Relaxed structures: Pnma Ni2Si(001) on R-3m YOF(0001)

4 cells of Ni2Si(001) on 6 of YOF(0001), with [010] along [1-210]; the film is strained by +2.4% and +0.1% in the plane and −0.7% along its normal. The learned potential PET-MAD placed the film on the substrate, for up to three pairs of terminations. DFT then relaxed up to 6 Å on each side of the interface, with the rest of the substrate held and the rest of the film rigid, and the same atoms of each slab alone.

The interface (36 F, 64 Ni, 36 O, 32 Si and 36 Y atoms), relaxed in r2SCAN+rVV10:
204
Lattice="3.786 0 0 0 19.6728 0 0 0 46.08" pbc="T T F"
F 1.896 1.097 6.855
F 0.003 4.375 6.855
F 1.896 7.654 6.855
F 0.003 10.933 6.855
F 1.896 14.212 6.855
F 0.003 17.491 6.855
Y 0 2.186 7.918
Y 1.893 5.464 7.918
Y 0 8.743 7.918
Y 1.893 12.022 7.918
Y 0 15.301 7.918
Y 1.893 18.579 7.918
O 0.002 0 8.489
O 1.895 3.279 8.489
O 0.002 6.558 8.489
O 1.895 9.836 8.489
O 0.002 13.115 8.489
O 1.895 16.394 8.489
O 0.001 2.186 10.174
O 1.894 5.465 10.174
O 0.001 8.744 10.174
O 1.894 12.023 10.174
O 0.001 15.302 10.174
O 1.894 18.58 10.174
Y 3.785 0.001 10.736
Y 1.892 3.279 10.736
Y 3.785 6.558 10.736
Y 1.892 9.837 10.736
Y 3.785 13.116 10.736
Y 1.892 16.395 10.736
F 1.893 1.093 11.796
F 0 4.372 11.796
F 1.893 7.651 11.796
F 0 10.929 11.796
F 1.893 14.208 11.796
F 0 17.487 11.796
F 0 0 13.152
F 1.893 3.279 13.152
F 0 6.558 13.152
F 1.893 9.836 13.152
F 0 13.115 13.152
F 1.893 16.394 13.152
Y 1.893 1.093 14.198
Y 0 4.372 14.198
Y 1.893 7.651 14.198
Y 0 10.929 14.198
Y 1.893 14.208 14.198
Y 0 17.487 14.198
O 0 2.186 14.754
O 1.893 5.465 14.754
O 0 8.743 14.754
O 1.893 12.022 14.754
O 0 15.301 14.754
O 1.893 18.58 14.754
O 1.893 1.093 16.471
O 0 4.372 16.471
O 1.893 7.651 16.471
O 0 10.929 16.471
O 1.893 14.208 16.471
O 0 17.487 16.471
Y 0 2.186 17.027
Y 1.893 5.465 17.027
Y 0 8.743 17.027
Y 1.893 12.022 17.027
Y 0 15.301 17.027
Y 1.893 18.58 17.027
F 0 0 18.073
F 1.893 3.279 18.073
F 0 6.558 18.073
F 1.893 9.836 18.073
F 0 13.115 18.073
F 1.893 16.394 18.073
F 3.784 2.183 19.442
F 1.919 5.465 19.432
F 0.025 8.745 19.427
F 1.895 12.019 19.442
F 3.76 15.301 19.432
F 1.867 18.582 19.427
Y 1.921 3.274 20.484
Y 0.045 6.567 20.469
Y 1.92 9.832 20.486
Y 3.758 13.11 20.484
Y 1.848 16.403 20.469
Y 3.759 19.669 20.486
O 1.866 1.073 21.049
O 0.037 4.383 21.038
O 1.94 7.659 21.034
O 0.027 10.91 21.049
O 1.856 14.219 21.038
O 3.738 17.495 21.034
O 1.959 3.243 22.71
O 0.068 6.589 22.714
O 3.72 13.08 22.71
O 1.824 16.426 22.713
O 3.745 0.004 22.768
O 1.934 9.841 22.768
Y 1.873 1.092 23.303
Y 0.053 4.394 23.282
Y 1.97 7.625 23.298
Y 0.019 10.929 23.303
Y 1.84 14.231 23.282
Y 3.709 17.462 23.298
F 1.95 5.432 24.202
F 3.729 15.269 24.202
F 0.142 2.266 24.351
F 0.161 8.714 24.414
F 1.751 12.102 24.351
F 1.732 18.55 24.414
Ni 0.834 2.857 26.345
Ni 0.798 7.909 26.282
Ni 1.058 12.694 26.345
Ni 1.094 17.746 26.281
Si 2.7 6.763 26.847
Si 2.979 16.599 26.847
Si 2.743 1.781 26.969
Si 2.936 11.617 26.969
Ni 2.781 4.396 27.217
Ni 2.897 14.233 27.217
Ni 2.791 9.317 27.27
Ni 2.887 19.154 27.271
Ni 0.843 6.04 27.967
Ni 1.05 15.877 27.966
Ni 0.901 1.06 28.097
Ni 0.991 10.896 28.097
Si 0.908 3.787 28.378
Si 0.911 8.643 28.403
Si 0.985 13.624 28.379
Si 0.981 18.479 28.403
Ni 2.797 7.456 29.12
Ni 2.882 17.293 29.12
Ni 2.811 2.551 29.156
Ni 2.867 12.388 29.156
Ni 2.823 0.087 29.693
Ni 2.811 5.012 29.659
Ni 2.855 9.923 29.693
Ni 2.867 14.848 29.659
Si 0.939 1.321 30.347
Si 0.925 6.225 30.29
Si 0.953 11.158 30.347
Si 0.967 16.061 30.29
Ni 0.937 3.598 30.66
Ni 0.944 8.495 30.674
Ni 0.955 13.435 30.66
Ni 0.949 18.331 30.674
Ni 2.829 6.787 31.532
Ni 2.849 16.623 31.532
Ni 2.838 1.876 31.552
Ni 2.84 11.712 31.552
Si 2.839 4.159 31.864
Si 2.839 9.077 31.864
Si 2.839 13.996 31.864
Si 2.839 18.914 31.864
Ni 0.946 0.434 32.531
Ni 0.946 5.353 32.531
Ni 0.946 10.271 32.531
Ni 0.946 15.189 32.531
Ni 0.945 2.895 33.124
Ni 0.945 7.813 33.124
Ni 0.945 12.731 33.124
Ni 0.945 17.65 33.124
Si 2.839 1.703 33.79
Si 2.839 6.621 33.79
Si 2.839 11.539 33.79
Si 2.839 16.458 33.79
Ni 2.839 4.309 34.146
Ni 2.839 9.227 34.146
Ni 2.839 14.146 34.146
Ni 2.839 19.064 34.146
Ni 0.946 1.079 34.968
Ni 0.946 5.997 34.968
Ni 0.946 10.915 34.968
Ni 0.946 15.834 34.968
Si 0.946 3.708 35.358
Si 0.946 8.626 35.358
Si 0.946 13.544 35.358
Si 0.946 18.462 35.358
Ni 2.838 2.488 36
Ni 2.838 7.406 36
Ni 2.838 12.325 36
Ni 2.838 17.243 36
Ni 2.839 0.023 36.538
Ni 2.839 4.941 36.538
Ni 2.839 9.86 36.538
Ni 2.839 14.778 36.538
Si 0.947 1.27 37.223
Si 0.947 6.188 37.223
Si 0.947 11.106 37.223
Si 0.947 16.025 37.223
Ni 0.945 3.491 37.66
Ni 0.945 8.41 37.66
Ni 0.945 13.328 37.66
Ni 0.945 18.246 37.66
Ni 2.839 1.887 38.432
Ni 2.839 6.806 38.432
Ni 2.839 11.724 38.432
Ni 2.839 16.642 38.432
Si 2.837 4.233 38.795
Si 2.837 9.151 38.795
Si 2.837 14.069 38.795
Si 2.837 18.988 38.795
Ni 0.944 0.456 39.279
Ni 0.944 5.375 39.279
Ni 0.944 10.293 39.279
Ni 0.944 15.211 39.279

The strained slab of Pnma Ni2Si(001) alone (64 Ni and 32 Si atoms), relaxed in r2SCAN+rVV10:
96
Lattice="3.786 0 0 0 19.6728 0 0 0 25.92" pbc="T T F"
Ni 0.946 2.987 6.515
Ni 0.946 7.905 6.507
Ni 0.946 12.819 6.513
Ni 0.945 17.739 6.512
Si 2.839 1.83 6.97
Si 2.839 6.752 6.969
Si 2.839 11.663 6.97
Si 2.838 16.584 6.97
Ni 2.839 4.437 7.365
Ni 2.839 9.35 7.364
Ni 2.839 14.269 7.364
Ni 2.839 19.188 7.364
Ni 0.946 1.117 8.15
Ni 0.946 6.039 8.148
Ni 0.946 15.871 8.15
Ni 0.946 10.951 8.151
Si 0.946 3.813 8.558
Si 0.946 8.723 8.555
Si 0.946 13.645 8.557
Si 0.946 18.564 8.557
Ni 2.839 2.559 9.244
Ni 2.839 7.477 9.246
Ni 2.839 12.394 9.244
Ni 2.839 17.312 9.244
Ni 2.838 0.109 9.801
Ni 2.837 5.027 9.802
Ni 2.837 9.945 9.801
Ni 2.837 14.863 9.802
Si 0.945 1.347 10.434
Si 0.945 6.265 10.435
Si 0.945 11.182 10.435
Si 0.945 16.101 10.435
Ni 0.945 3.613 10.812
Ni 0.945 8.533 10.811
Ni 0.945 13.449 10.811
Ni 0.945 18.368 10.811
Ni 2.838 1.91 11.664
Ni 2.838 6.828 11.665
Ni 2.838 11.746 11.664
Ni 2.838 16.664 11.664
Si 2.838 4.203 11.997
Si 2.838 9.122 11.997
Si 2.838 14.04 11.997
Si 2.838 18.958 11.997
Ni 0.945 0.478 12.663
Ni 0.945 5.397 12.663
Ni 0.945 10.315 12.663
Ni 0.945 15.233 12.663
Ni 0.944 2.939 13.256
Ni 0.944 7.857 13.256
Ni 0.944 12.776 13.256
Ni 0.944 17.694 13.256
Si 2.838 1.747 13.922
Si 2.838 6.665 13.922
Si 2.838 11.584 13.922
Si 2.838 16.502 13.922
Ni 2.838 4.353 14.278
Ni 2.838 9.271 14.278
Ni 2.838 14.19 14.278
Ni 2.838 19.108 14.278
Ni 0.944 1.123 15.1
Ni 0.944 6.041 15.1
Ni 0.944 10.96 15.1
Ni 0.944 15.878 15.1
Si 0.945 3.752 15.49
Si 0.945 8.67 15.49
Si 0.945 13.588 15.49
Si 0.945 18.507 15.49
Ni 2.837 2.532 16.133
Ni 2.837 7.45 16.133
Ni 2.837 12.369 16.133
Ni 2.837 17.287 16.133
Ni 2.838 0.067 16.67
Ni 2.838 4.986 16.67
Ni 2.838 9.904 16.67
Ni 2.838 14.822 16.67
Si 0.946 1.314 17.355
Si 0.946 6.232 17.355
Si 0.946 11.151 17.355
Si 0.946 16.069 17.355
Ni 0.944 3.536 17.793
Ni 0.944 8.454 17.793
Ni 0.944 13.372 17.793
Ni 0.944 18.29 17.793
Ni 2.838 1.932 18.564
Ni 2.838 6.85 18.564
Ni 2.838 11.768 18.564
Ni 2.838 16.686 18.564
Si 2.836 4.277 18.928
Si 2.836 9.195 18.928
Si 2.836 14.114 18.928
Si 2.836 19.032 18.928
Ni 0.943 0.5 19.412
Ni 0.943 5.419 19.412
Ni 0.943 10.337 19.412
Ni 0.943 15.255 19.412

The interface (36 F, 64 Ni, 36 O, 32 Si and 36 Y atoms), relaxed in r2SCAN+rVV10:
204
Lattice="3.786 0 0 0 19.6728 0 0 0 46.08" pbc="T T F"
F 1.896 1.097 6.899
F 0.003 4.375 6.899
F 1.896 7.654 6.899
F 0.003 10.933 6.899
F 1.896 14.212 6.899
F 0.003 17.491 6.899
Y 0 2.186 7.961
Y 1.893 5.464 7.961
Y 0 8.743 7.961
Y 1.893 12.022 7.961
Y 0 15.301 7.961
Y 1.893 18.579 7.961
O 0.002 0 8.532
O 1.895 3.279 8.532
O 0.002 6.558 8.532
O 1.895 9.836 8.532
O 0.002 13.115 8.532
O 1.895 16.394 8.532
O 0.001 2.186 10.217
O 1.894 5.465 10.217
O 0.001 8.744 10.217
O 1.894 12.023 10.217
O 0.001 15.302 10.217
O 1.894 18.58 10.217
Y 3.785 0.001 10.78
Y 1.892 3.279 10.78
Y 3.785 6.558 10.78
Y 1.892 9.837 10.78
Y 3.785 13.116 10.78
Y 1.892 16.395 10.78
F 1.893 1.093 11.839
F 0 4.372 11.839
F 1.893 7.651 11.839
F 0 10.929 11.839
F 1.893 14.208 11.839
F 0 17.487 11.839
F 0 0 13.196
F 1.893 3.279 13.196
F 0 6.558 13.196
F 1.893 9.836 13.196
F 0 13.115 13.196
F 1.893 16.394 13.196
Y 1.893 1.093 14.242
Y 0 4.372 14.242
Y 1.893 7.651 14.242
Y 0 10.929 14.242
Y 1.893 14.208 14.242
Y 0 17.487 14.242
O 0 2.186 14.797
O 1.893 5.465 14.797
O 0 8.743 14.797
O 1.893 12.022 14.797
O 0 15.301 14.797
O 1.893 18.58 14.797
O 1.893 1.093 16.514
O 0 4.372 16.514
O 1.893 7.651 16.514
O 0 10.929 16.514
O 1.893 14.208 16.514
O 0 17.487 16.514
Y 0 2.186 17.07
Y 1.893 5.465 17.07
Y 0 8.743 17.07
Y 1.893 12.022 17.07
Y 0 15.301 17.07
Y 1.893 18.58 17.07
F 0 0 18.116
F 1.893 3.279 18.116
F 0 6.558 18.116
F 1.893 9.836 18.116
F 0 13.115 18.116
F 1.893 16.394 18.116
F 0.021 2.195 19.476
F 1.896 5.45 19.487
F 3.77 8.753 19.478
F 1.88 12.031 19.475
F 0.006 15.287 19.485
F 1.917 18.59 19.479
Y 0.04 0.016 20.511
Y 3.771 6.546 20.523
Y 1.865 9.851 20.509
Y 3.779 13.118 20.549
Y 1.921 16.383 20.519
Y 1.913 3.283 20.55
O 1.936 1.119 21.087
O 0.019 4.351 21.118
O 1.873 7.652 21.063
O 3.756 10.954 21.085
O 1.887 14.188 21.114
O 0.034 17.488 21.062
O 0.062 0.015 22.734
O 1.847 9.853 22.73
O 1.95 16.363 22.746
O 3.749 6.527 22.751
O 1.919 3.303 22.859
O 3.779 13.137 22.858
Y 1.959 1.068 23.345
Y 1.86 7.674 23.303
Y 3.738 10.901 23.342
Y 0.05 17.505 23.299
Y 0.012 4.395 23.386
Y 1.897 14.232 23.382
F 3.732 8.731 24.223
F 1.963 18.561 24.227
F 1.821 5.614 24.43
F 0.106 15.449 24.427
F 0.095 2.049 24.461
F 1.831 11.878 24.456
Ni 0.872 1.456 26.489
Ni 1.179 6.24 26.469
Ni 1.192 11.296 26.486
Ni 0.905 16.074 26.477
Si 1.137 8.597 26.797
Si 0.951 18.438 26.801
Si 1.105 3.707 26.868
Si 0.991 13.554 26.869
Ni 3.039 9.824 27.424
Ni 2.83 19.658 27.423
Ni 3.023 4.888 27.467
Ni 2.856 14.731 27.474
Ni 3.023 7.4 27.824
Ni 2.857 17.239 27.816
Ni 2.881 2.479 27.941
Ni 2.993 12.321 27.93
Si 1.082 11.022 28.649
Si 1.016 1.184 28.653
Si 1.097 6.16 28.653
Si 1.004 16.001 28.659
Ni 1.047 3.855 29.103
Ni 1.101 8.72 29.063
Ni 1.05 13.692 29.104
Ni 1 18.552 29.068
Ni 2.92 0.572 29.847
Ni 2.974 5.531 29.849
Ni 2.967 10.412 29.846
Ni 2.914 15.367 29.85
Si 2.939 3.211 30.216
Si 2.985 8.103 30.191
Si 2.947 13.044 30.215
Si 2.904 17.937 30.192
Ni 1.044 1.998 30.867
Ni 1.089 6.917 30.877
Ni 1.058 11.834 30.866
Ni 1.015 16.753 30.88
Ni 1.054 4.469 31.495
Ni 1.053 9.384 31.475
Ni 1.052 14.305 31.495
Ni 1.052 19.22 31.477
Si 2.946 0.734 32.133
Si 2.946 5.652 32.133
Si 2.946 10.57 32.133
Si 2.946 15.488 32.133
Ni 2.946 3.045 32.492
Ni 2.946 7.963 32.492
Ni 2.946 12.882 32.492
Ni 2.946 17.8 32.492
Ni 1.053 1.389 33.325
Ni 1.053 6.307 33.325
Ni 1.053 11.225 33.325
Ni 1.053 16.144 33.325
Si 1.052 3.7 33.682
Si 1.052 8.618 33.682
Si 1.052 13.536 33.682
Si 1.052 18.454 33.682
Ni 2.945 4.893 34.348
Ni 2.945 9.811 34.348
Ni 2.945 14.73 34.348
Ni 2.945 19.648 34.348
Ni 2.946 2.433 34.9
Ni 2.946 7.351 34.9
Ni 2.946 12.269 34.9
Ni 2.946 17.187 34.9
Si 1.054 1.264 35.63
Si 1.054 6.182 35.63
Si 1.054 11.1 35.63
Si 1.054 16.018 35.63
Ni 1.054 3.849 35.941
Ni 1.054 8.767 35.941
Ni 1.054 13.685 35.941
Ni 1.054 18.603 35.941
Ni 2.946 0.635 36.76
Ni 2.946 5.553 36.76
Ni 2.946 10.471 36.76
Ni 2.946 15.389 36.76
Si 2.948 3.205 37.085
Si 2.948 8.123 37.085
Si 2.948 13.041 37.085
Si 2.948 17.959 37.085
Ni 1.054 2.005 37.96
Ni 1.054 6.923 37.96
Ni 1.054 11.842 37.96
Ni 1.054 16.76 37.96
Ni 1.053 4.507 38.33
Ni 1.053 9.425 38.33
Ni 1.053 14.344 38.33
Ni 1.053 19.262 38.33
Si 2.947 0.784 39.036
Si 2.947 5.702 39.036
Si 2.947 10.621 39.036
Si 2.947 15.539 39.036
Ni 2.947 3.151 39.24
Ni 2.947 8.069 39.24
Ni 2.947 12.987 39.24
Ni 2.947 17.905 39.24

The strained slab of Pnma Ni2Si(001) alone (64 Ni and 32 Si atoms), relaxed in r2SCAN+rVV10:
96
Lattice="3.786 0 0 0 19.6728 0 0 0 25.92" pbc="T T F"
Ni 1.082 1.378 6.607
Ni 1.082 6.297 6.607
Ni 1.082 11.215 6.607
Ni 1.082 16.133 6.607
Si 1.082 3.715 6.834
Si 1.082 8.633 6.834
Si 1.082 13.551 6.834
Si 1.082 18.469 6.834
Ni 2.975 4.912 7.499
Ni 2.975 9.831 7.499
Ni 2.975 14.749 7.499
Ni 2.975 19.667 7.499
Ni 2.975 2.497 7.906
Ni 2.975 7.415 7.906
Ni 2.975 12.334 7.906
Ni 2.975 17.252 7.905
Si 1.082 1.243 8.761
Si 1.082 6.161 8.761
Si 1.082 11.079 8.761
Si 1.082 15.997 8.761
Ni 1.082 3.834 9.11
Ni 1.082 8.752 9.11
Ni 1.082 13.67 9.11
Ni 1.082 18.588 9.11
Ni 2.975 0.599 9.905
Ni 2.975 5.517 9.905
Ni 2.975 10.435 9.905
Ni 2.975 15.354 9.905
Si 2.975 3.212 10.249
Si 2.975 8.13 10.249
Si 2.975 13.048 10.249
Si 2.975 17.966 10.249
Ni 1.082 2.026 10.936
Ni 1.082 6.944 10.937
Ni 1.082 11.863 10.937
Ni 1.082 16.781 10.937
Ni 1.082 4.49 11.53
Ni 1.082 9.408 11.53
Ni 1.082 14.326 11.53
Ni 1.082 19.244 11.53
Si 2.975 0.759 12.186
Si 2.975 5.677 12.186
Si 2.975 10.595 12.186
Si 2.975 15.513 12.186
Ni 2.975 3.07 12.546
Ni 2.975 7.988 12.546
Ni 2.975 12.906 12.546
Ni 2.975 17.825 12.546
Ni 1.081 1.414 13.379
Ni 1.081 6.332 13.379
Ni 1.081 11.25 13.379
Ni 1.081 16.169 13.379
Si 1.081 3.725 13.736
Si 1.081 8.643 13.736
Si 1.081 13.561 13.736
Si 1.081 18.479 13.736
Ni 2.974 0 14.402
Ni 2.974 4.918 14.402
Ni 2.974 9.836 14.402
Ni 2.974 14.755 14.402
Ni 2.975 2.458 14.954
Ni 2.975 7.376 14.954
Ni 2.975 12.294 14.954
Ni 2.975 17.212 14.954
Si 1.083 1.289 15.684
Si 1.083 6.207 15.684
Si 1.083 11.125 15.684
Si 1.083 16.043 15.684
Ni 1.083 3.874 15.995
Ni 1.083 8.792 15.995
Ni 1.083 13.71 15.995
Ni 1.083 18.628 15.995
Ni 2.975 0.66 16.814
Ni 2.975 5.578 16.814
Ni 2.975 10.496 16.814
Ni 2.975 15.414 16.814
Si 2.977 3.23 17.139
Si 2.977 8.148 17.139
Si 2.977 13.066 17.139
Si 2.977 17.984 17.139
Ni 1.082 2.03 18.014
Ni 1.082 6.948 18.014
Ni 1.082 11.867 18.014
Ni 1.082 16.785 18.014
Ni 1.082 4.532 18.384
Ni 1.082 9.45 18.384
Ni 1.082 14.369 18.384
Ni 1.082 19.287 18.384
Si 2.976 0.809 19.09
Si 2.976 5.727 19.09
Si 2.976 10.646 19.09
Si 2.976 15.564 19.09
Ni 2.975 3.176 19.294
Ni 2.975 8.094 19.294
Ni 2.975 13.012 19.294
Ni 2.975 17.93 19.294

The interface (36 F, 64 Ni, 36 O, 32 Si and 36 Y atoms), relaxed in r2SCAN+rVV10:
204
Lattice="3.786 0 0 0 19.6728 0 0 0 46.08" pbc="T T F"
F 1.896 1.097 6.875
F 0.003 4.375 6.875
F 1.896 7.654 6.875
F 0.003 10.933 6.875
F 1.896 14.212 6.875
F 0.003 17.491 6.875
Y 0 2.186 7.938
Y 1.893 5.464 7.938
Y 0 8.743 7.938
Y 1.893 12.022 7.938
Y 0 15.301 7.938
Y 1.893 18.579 7.938
O 0.002 0 8.509
O 1.895 3.279 8.509
O 0.002 6.558 8.509
O 1.895 9.836 8.509
O 0.002 13.115 8.509
O 1.895 16.394 8.509
O 0.001 2.186 10.194
O 1.894 5.465 10.194
O 0.001 8.744 10.194
O 1.894 12.023 10.194
O 0.001 15.302 10.194
O 1.894 18.58 10.194
Y 3.785 0.001 10.756
Y 1.892 3.279 10.756
Y 3.785 6.558 10.756
Y 1.892 9.837 10.756
Y 3.785 13.116 10.756
Y 1.892 16.395 10.756
F 1.893 1.093 11.816
F 0 4.372 11.816
F 1.893 7.651 11.816
F 0 10.929 11.816
F 1.893 14.208 11.816
F 0 17.487 11.816
F 0 0 13.172
F 1.893 3.279 13.172
F 0 6.558 13.172
F 1.893 9.836 13.172
F 0 13.115 13.172
F 1.893 16.394 13.172
Y 1.893 1.093 14.218
Y 0 4.372 14.218
Y 1.893 7.651 14.218
Y 0 10.929 14.218
Y 1.893 14.208 14.218
Y 0 17.487 14.218
O 0 2.186 14.774
O 1.893 5.465 14.774
O 0 8.743 14.774
O 1.893 12.022 14.774
O 0 15.301 14.774
O 1.893 18.58 14.774
O 1.893 1.093 16.491
O 0 4.372 16.491
O 1.893 7.651 16.491
O 0 10.929 16.491
O 1.893 14.208 16.491
O 0 17.487 16.491
Y 0 2.186 17.047
Y 1.893 5.465 17.047
Y 0 8.743 17.047
Y 1.893 12.022 17.047
Y 0 15.301 17.047
Y 1.893 18.58 17.047
F 0 0 18.093
F 1.893 3.279 18.093
F 0 6.558 18.093
F 1.893 9.836 18.093
F 0 13.115 18.093
F 1.893 16.394 18.093
F 0 2.165 19.442
F 1.893 5.472 19.428
F 0 8.774 19.439
F 1.893 12.042 19.445
F 0 15.337 19.495
F 1.893 18.536 19.492
Y 0 0.017 20.516
Y 1.893 3.289 20.482
Y 0 6.564 20.465
Y 1.893 9.846 20.496
Y 0 13.117 20.48
Y 1.893 16.397 20.594
O 0 4.376 21.012
O 1.893 7.671 21.015
O 1.893 1.089 21.054
O 0 10.961 21.062
O 1.893 14.207 21.07
O 0 17.485 21.183
O 1.893 3.294 22.7
O 0 6.565 22.669
O 1.893 9.85 22.731
O 0 0.07 22.76
O 0 13.154 22.75
O 1.893 16.305 22.955
Y 1.893 1.173 23.328
Y 0 4.409 23.283
Y 1.893 7.63 23.263
Y 0.001 10.895 23.331
Y 1.893 14.105 23.303
Y 0 17.637 23.423
F 1.893 5.487 24.199
F 0 8.691 24.219
F 1.893 18.642 24.248
F 0 2.293 24.322
F 1.893 12.036 24.306
F 3.785 14.819 24.978
Si 3.785 15.54 26.573
Si 0 0.415 26.666
Si 3.785 5.314 26.661
Si 3.785 10.083 26.712
Ni 0 2.856 26.903
Ni 3.785 17.739 26.936
Ni 3.786 7.665 27.013
Ni 3.785 12.343 27.015
Ni 1.892 16.064 27.617
Ni 1.893 1.223 27.699
Ni 1.892 6.08 27.761
Ni 1.892 10.863 27.769
Si 1.893 3.52 27.961
Si 1.893 8.38 28.007
Si 1.892 13.187 27.974
Si 1.892 18.342 28.015
Ni 3.785 14.419 28.523
Ni 0 4.576 28.812
Ni 3.785 19.371 28.834
Ni 3.785 9.452 28.872
Ni 0 2.121 29.321
Ni 3.785 16.874 29.309
Ni 3.785 6.993 29.404
Ni 3.785 11.944 29.413
Si 1.892 15.664 29.915
Si 1.893 0.891 29.985
Si 1.893 5.776 30.02
Si 1.892 10.707 30.029
Ni 1.893 3.488 30.299
Ni 1.892 8.41 30.323
Ni 1.892 13.402 30.285
Ni 1.892 18.259 30.32
Ni 3.785 15.085 31.132
Ni 3.786 0.328 31.211
Ni 3.786 5.201 31.223
Ni 3.785 10.159 31.232
Si 3.785 2.936 31.523
Si 3.785 7.891 31.546
Si 3.785 12.837 31.548
Si 3.785 17.71 31.526
Ni 1.892 1.737 32.197
Ni 1.892 6.655 32.197
Ni 1.892 11.573 32.197
Ni 1.892 16.491 32.197
Ni 1.893 4.194 32.785
Ni 1.893 9.112 32.785
Ni 1.893 14.03 32.785
Ni 1.893 18.948 32.785
Si 3.785 0.468 33.452
Si 3.785 5.386 33.452
Si 3.785 10.305 33.452
Si 3.785 15.223 33.452
Ni 3.785 2.78 33.812
Ni 3.785 7.698 33.812
Ni 3.785 12.616 33.812
Ni 3.785 17.534 33.812
Ni 1.891 1.101 34.635
Ni 1.891 6.019 34.635
Ni 1.891 10.937 34.635
Ni 1.891 15.855 34.635
Si 1.891 3.401 34.97
Si 1.891 8.319 34.97
Si 1.891 13.237 34.97
Si 1.891 18.155 34.97
Ni 3.783 4.632 35.673
Ni 3.783 9.55 35.673
Ni 3.783 14.468 35.673
Ni 3.783 19.386 35.673
Ni 3.783 2.168 36.257
Ni 3.783 7.086 36.257
Ni 3.783 12.005 36.257
Ni 3.783 16.923 36.257
Si 1.891 0.935 36.903
Si 1.891 5.854 36.903
Si 1.891 10.772 36.903
Si 1.891 15.69 36.903
Ni 1.891 3.587 37.181
Ni 1.891 8.505 37.181
Ni 1.891 13.423 37.181
Ni 1.891 18.341 37.181
Ni 3.784 0.389 38.143
Ni 3.784 5.307 38.143
Ni 3.784 10.225 38.143
Ni 3.784 15.143 38.143
Si 3.784 3.04 38.647
Si 3.784 7.958 38.647
Si 3.784 12.876 38.647
Si 3.784 17.794 38.647
Ni 1.891 1.792 38.973
Ni 1.891 6.71 38.973
Ni 1.891 11.628 38.973
Ni 1.891 16.547 38.973
Ni 1.89 4.281 39.403
Ni 1.89 9.2 39.403
Ni 1.89 14.118 39.403
Ni 1.89 19.036 39.403

The strained slab of Pnma Ni2Si(001) alone (64 Ni and 32 Si atoms), relaxed in r2SCAN+rVV10:
96
Lattice="3.786 0 0 0 19.6728 0 0 0 25.92" pbc="T T F"
Si 0 0.527 6.558
Si 0 5.445 6.558
Si 0 10.363 6.558
Si 0 15.281 6.558
Ni 0 2.926 6.876
Ni 0 7.844 6.876
Ni 0 12.762 6.876
Ni 0 17.68 6.876
Ni 1.893 1.292 7.623
Ni 1.893 6.21 7.623
Ni 1.893 11.129 7.623
Ni 1.893 16.047 7.623
Si 1.893 3.601 7.908
Si 1.893 8.519 7.908
Si 1.893 13.438 7.908
Si 1.893 18.356 7.908
Ni 0 4.706 8.71
Ni 0 9.624 8.71
Ni 0 14.542 8.71
Ni 0 19.46 8.71
Ni 0 2.23 9.268
Ni 0 7.149 9.268
Ni 0 12.067 9.268
Ni 0 16.985 9.268
Si 1.893 1.009 9.9
Si 1.893 5.927 9.9
Si 1.893 10.845 9.9
Si 1.893 15.764 9.9
Ni 1.893 3.634 10.226
Ni 1.893 8.553 10.226
Ni 1.893 13.471 10.226
Ni 1.893 18.389 10.226
Ni 0 0.439 11.119
Ni 0 5.357 11.119
Ni 0 10.275 11.119
Ni 0 15.194 11.119
Si 0 3.084 11.448
Si 0 8.002 11.448
Si 0 12.92 11.448
Si 0 17.838 11.448
Ni 1.893 1.854 12.112
Ni 1.893 6.772 12.112
Ni 1.893 11.69 12.112
Ni 1.893 16.608 12.112
Ni 1.894 4.311 12.7
Ni 1.894 9.229 12.7
Ni 1.894 14.148 12.7
Ni 1.894 19.066 12.7
Si 0 0.585 13.367
Si 0 5.504 13.367
Si 0 10.422 13.367
Si 0 15.34 13.367
Ni 0 2.897 13.727
Ni 0 7.815 13.727
Ni 0 12.733 13.727
Ni 0 17.651 13.727
Ni 1.892 1.218 14.55
Ni 1.892 6.136 14.55
Ni 1.892 11.054 14.55
Ni 1.892 15.972 14.55
Si 1.892 3.518 14.885
Si 1.892 8.436 14.885
Si 1.892 13.354 14.885
Si 1.892 18.273 14.885
Ni 3.784 4.749 15.588
Ni 3.784 9.667 15.588
Ni 3.784 14.585 15.588
Ni 3.784 19.503 15.588
Ni 3.784 2.285 16.172
Ni 3.784 7.204 16.172
Ni 3.784 12.122 16.172
Ni 3.784 17.04 16.172
Si 1.892 1.052 16.819
Si 1.892 5.971 16.819
Si 1.892 10.889 16.819
Si 1.892 15.807 16.819
Ni 1.891 3.704 17.097
Ni 1.891 8.622 17.097
Ni 1.891 13.54 17.097
Ni 1.891 18.459 17.097
Ni 3.784 0.506 18.058
Ni 3.784 5.424 18.058
Ni 3.784 10.342 18.058
Ni 3.784 15.261 18.058
Si 3.785 3.157 18.562
Si 3.785 8.075 18.562
Si 3.785 12.993 18.562
Si 3.785 17.912 18.562
Ni 1.892 1.909 18.888
Ni 1.892 6.827 18.888
Ni 1.892 11.746 18.888
Ni 1.892 16.664 18.888
Ni 1.891 4.399 19.318
Ni 1.891 9.317 19.318
Ni 1.891 14.235 19.318
Ni 1.891 19.153 19.318
